Relaxed structures: Cmcm ScGe2(001) on F-43m GaN(110)

2 cells of ScGe2(001) on 4 of GaN(110), with [100] along [1-1-1]; the film is strained by +4.0% and −5.0% in the plane and +0.1% along its normal. The learned potential PET-MAD placed the film on the substrate, for up to three pairs of terminations. DFT then relaxed up to 6 Å on each side of the interface, with the rest of the substrate held and the rest of the film rigid, and the same atoms of each slab alone.

The interface (48 Ga, 28 Ge, 48 N and 14 Sc atoms), relaxed in r2SCAN+rVV10:
138
Lattice="6.359 4.4965 0 -6.359 4.4965 0 0 0 44.8" pbc="T T F"
N -3.177 3.362 6.925
N 0.003 3.362 6.925
N 3.182 3.362 6.925
N 0.003 7.858 6.925
Ga -1.588 2.466 7.153
Ga 1.592 2.466 7.153
Ga -1.588 6.962 7.153
Ga 1.592 6.962 7.153
Ga 0.002 0.015 8.483
Ga -3.178 4.512 8.483
Ga 0.002 4.512 8.483
Ga 3.182 4.512 8.483
N -4.768 5.612 8.523
N -1.588 5.612 8.523
N 1.591 5.612 8.523
N 4.771 5.612 8.523
Ga -1.589 2.258 10.134
Ga 1.591 2.258 10.134
N -3.179 3.382 10.107
N 0.001 3.382 10.107
N 3.18 3.382 10.107
Ga -1.589 6.754 10.134
Ga 1.591 6.754 10.134
N 0.001 7.878 10.107
Ga 0 0 11.7
N -1.59 1.124 11.7
N 1.59 1.124 11.7
Ga -3.179 4.497 11.7
Ga 0 4.497 11.7
Ga 3.179 4.497 11.7
N -1.59 5.621 11.7
N 1.59 5.621 11.7
Ga -1.59 2.248 13.29
Ga 1.59 2.248 13.29
N -3.18 3.372 13.29
N 0 3.372 13.29
N 3.179 3.372 13.29
Ga -1.59 6.745 13.29
Ga 1.59 6.745 13.29
N 0 7.869 13.29
Ga 0 0 14.88
N -1.59 1.124 14.88
N 1.59 1.124 14.88
Ga -3.179 4.497 14.88
Ga 0 4.497 14.88
Ga 3.179 4.497 14.88
N -1.59 5.621 14.88
N 1.59 5.621 14.88
Ga -1.59 2.248 16.47
Ga 1.59 2.248 16.47
N -3.18 3.372 16.47
N 0 3.372 16.47
N 3.179 3.372 16.47
Ga -1.59 6.745 16.47
Ga 1.59 6.745 16.47
N 0 7.869 16.47
Ga 0 0 18.059
N -1.59 1.124 18.059
N 1.59 1.124 18.059
Ga -3.179 4.497 18.059
Ga 0 4.497 18.059
Ga 3.179 4.497 18.059
N -1.59 5.621 18.059
N 1.59 5.621 18.059
Ga -1.581 2.248 19.638
Ga 1.587 2.244 19.643
N -3.172 3.369 19.639
N 0.003 3.372 19.632
N 3.177 3.366 19.64
Ga -1.591 6.744 19.655
Ga 1.597 6.745 19.654
N 0.004 7.864 19.657
Ga -3.182 4.487 21.228
Ga 0.006 4.519 21.203
Ga 3.192 4.505 21.214
N -4.765 5.614 21.229
N -1.593 5.621 21.249
N 1.598 5.621 21.237
N 4.786 5.604 21.209
Ga 0.011 8.973 21.26
N 0.002 3.375 22.738
Ga -1.564 2.256 22.771
Ga 1.606 2.305 22.774
N -3.198 3.32 22.782
N 3.227 3.375 22.799
Ga -1.58 6.72 22.866
Ga 1.578 6.672 22.897
N 0.011 7.842 22.884
N 1.612 1.208 24.344
Ga 3.282 4.537 24.343
Ga 0.052 0.05 24.432
N -1.505 1.226 24.391
Ga -0.036 4.321 24.43
Ga -3.273 4.411 24.372
N -1.64 5.523 24.428
N 1.581 5.478 24.421
Ge 1.721 2.199 26.047
Sc -1.63 2.518 26.224
Ge -1.947 6.226 26.217
Ge -4.573 3.458 26.299
Sc 1.577 5.005 26.481
Ge 4.282 4.259 26.697
Ge -0.719 4.666 27.936
Ge -0.058 1.282 28.094
Sc -3.577 5.121 28.323
Ge 2.755 6.715 28.258
Sc -0.256 7.456 28.285
Ge 2.938 3.405 28.552
Sc -1.602 2.879 30.102
Ge -1.557 5.793 30.119
Ge 1.284 2.311 30.208
Ge -4.733 3.542 30.192
Ge 4.457 4.613 30.187
Sc 1.457 5.116 30.153
Ge -0.169 1.217 32.06
Ge 3.011 3.465 32.06
Ge -0.453 4.519 32.063
Sc -3.576 5.18 32.064
Ge 2.727 6.767 32.063
Sc -0.396 7.428 32.064
Ge 1.335 2.329 33.91
Sc -1.629 2.871 33.933
Ge -4.749 3.554 33.949
Ge 4.514 4.577 33.91
Sc 1.55 5.119 33.933
Ge -1.569 5.802 33.949
Ge -0.454 4.555 35.86
Sc -3.511 5.176 35.883
Ge 2.725 6.803 35.86
Sc -0.332 7.425 35.883
Ge -0.199 1.216 35.965
Ge 2.981 3.464 35.965
Ge 1.303 2.384 37.648
Ge 4.483 4.633 37.648
Sc -1.632 2.95 37.763
Sc 1.548 5.199 37.763
Ge -4.477 3.463 37.935
Ge -1.298 5.711 37.935

The strained slab of Cmcm ScGe2(001) alone (28 Ge and 14 Sc atoms), relaxed in r2SCAN+rVV10:
42
Lattice="6.359 4.4965 0 -6.359 4.4965 0 0 0 25.6" pbc="T T F"
Ge -4.38 3.325 6.952
Ge -1.2 5.573 6.952
Sc -1.56 2.848 7.075
Sc 1.62 5.096 7.075
Ge 1.445 2.28 7.189
Ge 4.625 4.528 7.189
Ge -0.102 1.184 8.875
Ge 3.078 3.432 8.875
Sc -3.413 5.115 8.925
Sc -0.233 7.363 8.925
Ge -0.415 4.494 9.013
Ge 2.765 6.742 9.013
Sc -1.584 2.807 10.922
Ge -4.694 3.529 10.889
Sc 1.596 5.055 10.922
Ge -1.515 5.777 10.889
Ge 1.344 2.259 10.957
Ge 4.524 4.508 10.957
Ge -0.104 1.155 12.798
Ge 3.076 3.403 12.798
Ge -0.388 4.456 12.801
Sc -3.511 5.118 12.803
Ge 2.792 6.705 12.801
Sc -0.332 7.366 12.803
Ge 1.399 2.267 14.649
Ge 4.579 4.515 14.649
Sc -1.565 2.809 14.672
Ge -4.684 3.492 14.688
Sc 1.615 5.057 14.672
Ge -1.505 5.74 14.688
Ge -0.389 4.492 16.599
Sc -3.446 5.114 16.622
Ge 2.79 6.741 16.599
Sc -0.267 7.363 16.622
Ge -0.134 1.153 16.704
Ge 3.046 3.402 16.704
Ge 1.368 2.322 18.387
Ge 4.548 4.57 18.387
Sc -1.567 2.888 18.502
Sc 1.613 5.136 18.502
Ge -4.412 3.401 18.673
Ge -1.233 5.649 18.673
